Relaxed point defects in CaZrO3 (Pnma)

Each is one defect in a periodic cell, named by the atoms that it adds and removes. Nearby atoms may have rearranged, and its site needn't be the most stable one. Unless it was free, the lattice is the bulk crystal's, which may come from another functional.

One interstitial Co atom (Ca16CoO48Zr16, atomic moments summing to 1 μB), loosely relaxed in r2SCAN:
81
Lattice="0 0 11.1571 -5.7707 -8.013 5.5785 5.7707 -8.013 5.5785" pbc="T T T"
Ca -0.301 -1.969 2.859
O 1.169 -3.517 3.881
O -1.659 -3.315 4.373
O -0.261 -6.006 4.962
Ca -2.653 -6.466 5.493
Zr -0.023 -4.01 5.548
Zr 0.025 -8.006 5.577
Ca 3.201 -5.944 5.662
Co -2.594 -4.049 5.854
O 0.226 -1.971 6.166
O -4.103 -7.678 6.738
O 1.7 -7.487 6.674
O 1.712 -4.429 6.677
O -1.195 -7.536 7.242
O 4.587 -7.541 7.24
O -1.148 -4.325 7.307
O 3.099 -9.985 7.744
O -2.636 -10.022 7.777
Zr 2.864 -7.992 8.328
Ca 0.278 -5.965 8.267
Zr 2.872 -11.996 8.377
Ca -0.307 -10.026 8.448
Zr -2.889 -8.014 8.399
Zr 2.878 -4.004 8.359
Ca -0.333 -2.033 8.415
O 2.618 -5.988 8.949
O -3.126 -6.027 9.017
O 1.075 -11.664 9.383
O -4.613 -8.475 9.484
O 1.162 -8.462 9.47
O 1.138 -3.552 9.465
O -1.717 -8.538 10.047
O 4.062 -8.317 10.009
O -1.733 -11.61 10.064
O -1.754 -3.597 10.098
O -0.255 -6.023 10.545
O -0.218 -14.046 10.558
Ca -3.22 -10.076 11.048
Zr -0.042 -8 11.134
Zr 0.022 -12.016 11.15
Ca 2.604 -9.606 11.184
Zr -5.749 -7.99 11.159
Ca 3.195 -6.002 11.209
Zr -0.004 -4.012 11.165
Ca -2.591 -5.936 11.27
O 0.277 -10.025 11.731
O 0.21 -2.025 11.74
O 1.745 -7.582 12.239
O -4.03 -7.53 12.224
O 1.725 -4.481 12.255
O 1.612 -12.645 12.377
O -1.182 -12.487 12.819
O -1.139 -7.593 12.842
O 4.599 -7.562 12.841
O -1.166 -4.472 12.849
O -2.644 -10.022 13.304
O 3.076 -9.975 13.467
Ca 0.273 -14.055 13.863
Zr -2.908 -8.05 13.876
Ca 0.285 -6.03 13.869
Zr 2.874 -4.001 13.941
Zr 2.84 -12.029 14
Ca -0.297 -9.992 13.997
Zr 2.882 -7.979 13.992
O -3.108 -6.026 14.425
O 2.626 -5.992 14.566
O 1.11 -8.42 15.026
O 1.133 -11.505 15.07
O -4.608 -8.458 15.05
O -1.745 -11.54 15.624
O -1.763 -8.446 15.624
O 4.003 -8.469 15.667
O -0.216 -13.987 16.149
Zr -0.02 -11.997 16.733
Ca 2.568 -10.064 16.655
Ca -3.207 -10.024 16.671
Zr 5.725 -8.034 16.724
O 0.223 -9.984 17.342
O 1.743 -12.389 17.812
O -1.169 -12.471 18.41
Ca 0.3 -13.98 19.459

One interstitial Co atom (Ca16CoO48Zr16, charge +2, atomic moments summing to 1 μB), loosely relaxed in r2SCAN:
81
Lattice="0 0 11.1571 -5.7707 -8.013 5.5785 5.7707 -8.013 5.5785" pbc="T T T"
Ca -0.274 -1.991 2.825
O 1.191 -3.551 3.882
O -1.623 -3.391 4.407
O -0.237 -6.027 4.96
Zr 0.081 -4.034 5.534
Zr 5.73 -7.993 5.573
Ca -2.57 -6.496 5.558
Co -2.864 -3.997 5.594
Ca 3.178 -6.016 5.665
O 0.249 -2.022 6.18
O -4.091 -7.668 6.726
O 1.706 -7.53 6.675
O 1.684 -4.496 6.707
O -1.48 -4.445 6.938
O 4.583 -7.508 7.239
O -1.167 -7.606 7.257
O -2.632 -10.024 7.776
O 3.106 -9.989 7.755
Zr 2.882 -7.992 8.33
Ca 0.278 -6.049 8.281
Ca -0.316 -9.939 8.441
Zr -2.908 -8.019 8.402
Zr 2.852 -3.996 8.397
Ca -0.323 -1.907 8.428
O -3.124 -6.025 8.99
O 2.609 -5.988 8.95
O 1.097 -3.522 9.419
O -4.612 -8.503 9.485
O 1.14 -8.407 9.474
O 1.528 -11.548 9.853
O -1.656 -11.513 9.997
O 4.058 -8.336 10.014
O -1.75 -3.601 10.047
O -1.729 -8.491 10.051
O -0.27 -5.993 10.543
O -0.25 -13.991 10.553
Ca -3.186 -10.021 11.057
Zr 0.025 -4 11.134
Zr -0.078 -11.981 11.2
Ca 2.524 -9.525 11.157
Zr -5.753 -8.028 11.154
Zr -0.074 -7.969 11.164
Ca -2.615 -5.974 11.237
Ca 3.198 -6.011 11.198
O 0.195 -2 11.703
O 0.208 -9.981 11.776
O 1.731 -7.56 12.246
O -4.041 -7.546 12.241
O 1.755 -4.436 12.222
O 1.642 -12.625 12.33
O 4.606 -7.647 12.848
O -1.167 -7.524 12.845
O -1.179 -12.45 12.859
O -1.117 -4.425 12.858
O -2.659 -10.017 13.331
O 3.063 -10.015 13.408
Ca 0.262 -14.037 13.902
Zr -2.894 -8.033 13.892
Ca 0.304 -6.015 13.865
Zr -2.841 -4.003 13.872
Zr 2.828 -12.012 14.033
Ca -0.325 -10.013 14.028
Zr 2.868 -7.988 13.989
O -3.09 -6 14.478
O 2.64 -5.997 14.553
O 1.108 -11.58 15.045
O 1.13 -8.475 15.032
O -4.631 -8.372 15.037
O -1.76 -8.45 15.639
O -1.769 -11.574 15.66
O 4.007 -8.454 15.653
O -0.207 -14.015 16.18
Ca -3.211 -10.011 16.689
Ca 2.588 -10.034 16.667
Zr 0.046 -8.04 16.722
Zr -0.044 -12.017 16.755
O 0.24 -10.017 17.34
O 1.724 -12.404 17.864
O -1.123 -12.512 18.454
Ca 0.299 -14.12 19.45
Zr -2.863 -12.024 19.486

One interstitial Co atom (Ca16CoO48Zr16, charge +4, atomic moments summing to 2.8 μB), loosely relaxed in r2SCAN:
81
Lattice="0 0 11.1571 -5.7707 -8.013 5.5785 5.7707 -8.013 5.5785" pbc="T T T"
Ca -0.315 -2.021 2.825
O 1.208 -3.483 3.898
O -1.742 -3.584 4.644
O -0.224 -6.05 4.89
Zr 0.34 -4.247 5.495
Zr -5.722 -7.977 5.596
Ca -2.55 -6.061 5.629
Ca 3.307 -6.065 5.618
O -0.208 -2.207 6.2
Co -1.896 -3.048 6.323
O 1.742 -7.533 6.617
O 1.923 -4.451 6.62
O -4.085 -7.421 6.741
O -1.186 -7.562 7.225
O 4.58 -7.532 7.216
O -1.095 -4.521 7.242
O -2.658 -10.014 7.761
O 3.078 -9.987 7.89
Zr -2.926 -8.049 8.333
Zr 2.881 -7.943 8.288
Ca -0.325 -9.953 8.426
Ca 0.298 -6.093 8.375
Zr -2.924 -4.111 8.605
Ca -0.206 -1.938 8.591
O 2.683 -5.977 8.934
O -3.19 -6.017 8.994
O 1.039 -8.267 9.394
O 1.177 -11.451 9.466
O -4.666 -8.487 9.485
O 1.219 -3.549 9.504
O 3.968 -8.37 10.046
O -1.682 -3.412 10.016
O -1.685 -11.562 10.052
O -1.809 -8.376 10.057
O -0.144 -13.958 10.593
O -0.355 -5.924 10.59
Ca 2.194 -9.678 10.722
Zr 0 -11.961 11.122
Ca -3.077 -9.972 11.105
Zr 5.698 -8.02 11.15
Zr -0.118 -7.906 11.166
Ca 3.171 -6.025 11.207
Zr 0.013 -3.97 11.188
Ca -2.717 -6.173 11.271
O 0.107 -9.932 11.675
O 0.261 -1.956 11.738
O 2.179 -12.038 12.103
O 1.679 -7.583 12.241
O -4.109 -7.781 12.282
O 1.73 -4.465 12.275
O 4.578 -7.556 12.836
O -1.24 -7.461 12.818
O -0.969 -12.387 12.916
O -1.094 -4.282 12.959
O 3.308 -10.041 13.217
O -2.632 -10.021 13.373
Ca 0.288 -5.998 13.778
Ca 0.189 -14.131 13.973
Zr -2.808 -12.01 13.987
Ca -0.281 -10.045 13.987
Zr -2.876 -8.03 13.983
Zr 2.874 -7.933 13.953
O -3.128 -5.993 14.523
O 2.623 -6.001 14.545
O 1.212 -8.559 15.045
O 1.176 -11.552 15.064
O -4.57 -8.425 15.106
O -1.703 -8.495 15.622
O 4.076 -8.392 15.598
O -1.683 -11.592 15.662
O -0.191 -14.048 16.229
Ca -3.162 -10.053 16.634
Ca 2.634 -9.915 16.713
Zr 0.011 -8.073 16.717
Zr 0 -12.007 16.784
O 0.279 -10.027 17.357
O 1.769 -12.505 17.832
O -1.124 -12.472 18.453
Ca 0.28 -14.084 19.462
Zr -2.843 -12.013 19.487
Zr 2.83 -12.034 19.474
